Relaxed surfaces of ZrZn (Pm-3m)

Miller indices refer to the conventional cell with roughly a = 3.3 Å. A slab's termination, or an adsorbate's site, needn't be the most stable one. Unless it was free, the lattice is the bulk crystal's, which may come from another functional.

A (100) slab with H added as an adsorbate (HZn12Zr12), relaxed in RPBE with the first 12 atoms held:
25
Lattice="6.7354 0 0 0 6.7354 0 0 0 23.4193" pbc="T T F"
Zn 1.684 1.684 6.216
Zn 5.052 1.684 6.216
Zn 1.684 5.052 6.216
Zn 5.052 5.052 6.216
Zr 0 0 7.871
Zr 3.368 0 7.871
Zr 0 3.368 7.871
Zr 3.368 3.368 7.871
Zn 1.684 1.684 9.618
Zn 5.052 1.684 9.618
Zn 1.684 5.052 9.618
Zn 5.052 5.052 9.618
Zr 3.369 0 11.299
Zr 6.734 0 11.299
Zr 3.388 3.368 11.313
Zr 6.715 3.368 11.313
Zn 1.684 1.677 13.009
Zn 1.684 5.058 13.009
Zn 5.052 1.561 13.074
Zn 5.052 5.174 13.074
Zr 3.394 3.368 14.531
Zr 6.709 3.368 14.531
Zr 0.131 0 14.721
Zr 3.237 0 14.721
H 1.684 0 16.042

A (100) slab with H added as an adsorbate (HZn12Zr12), relaxed in RPBE with the first 12 atoms held:
25
Lattice="6.7354 0 0 0 6.7354 0 0 0 23.4193" pbc="T T F"
Zn 1.684 1.684 6.216
Zn 5.052 1.684 6.216
Zn 1.684 5.052 6.216
Zn 5.052 5.052 6.216
Zr 0 0 7.871
Zr 3.368 0 7.871
Zr 0 3.368 7.871
Zr 3.368 3.368 7.871
Zn 1.684 1.684 9.618
Zn 5.052 1.684 9.618
Zn 1.684 5.052 9.618
Zn 5.052 5.052 9.618
Zr 0.003 0.003 11.312
Zr 3.352 3.352 11.298
Zr 6.692 3.42 11.32
Zr 3.42 6.692 11.32
Zn 1.677 1.677 12.858
Zn 5.047 1.718 13.05
Zn 1.718 5.047 13.05
Zn 5.007 5.007 13.086
Zr 6.623 6.623 14.561
Zr 3.135 0.267 14.675
Zr 0.267 3.135 14.675
Zr 3.401 3.401 14.676
H 2.1 2.1 15.688

A (110) slab with H added as an adsorbate (HZn8Zr8), relaxed in RPBE with the first 8 atoms held:
17
Lattice="3.3677 4.7627 0 -3.3677 4.7627 0 0 0 22.144" pbc="T T F"
Zn -1.684 4.763 6.129
Zn 1.684 4.763 6.129
Zr 0 2.381 6.333
Zr 0 7.144 6.333
Zr 0 0 8.605
Zr 0 4.763 8.605
Zn -1.684 2.381 8.678
Zn 1.684 2.381 8.678
Zr 0.013 2.367 11.045
Zn -1.681 4.741 10.953
Zn 1.681 4.767 10.981
Zr -0.012 7.131 11.042
Zr -0.047 4.647 13.324
Zr 0.04 9.416 13.316
Zn 1.67 6.975 13.489
Zn -1.671 7.128 13.525
H -1.688 5.376 14.338

A (110) slab with H added as an adsorbate (HZn8Zr8), relaxed in RPBE with the first 8 atoms held:
17
Lattice="3.3677 4.7627 0 -3.3677 4.7627 0 0 0 22.144" pbc="T T F"
Zn -1.684 4.763 6.129
Zn 1.684 4.763 6.129
Zr 0 2.381 6.333
Zr 0 7.144 6.333
Zr 0 0 8.605
Zr 0 4.763 8.605
Zn -1.684 2.381 8.678
Zn 1.684 2.381 8.678
Zr 0 2.381 10.972
Zn -1.684 4.763 10.979
Zn 1.684 4.763 10.979
Zr 0 7.144 11.109
H 0 2.381 13.027
Zr 0 0.274 13.31
Zr 0 4.488 13.31
Zn -1.317 7.144 13.732
Zn 1.317 7.144 13.732
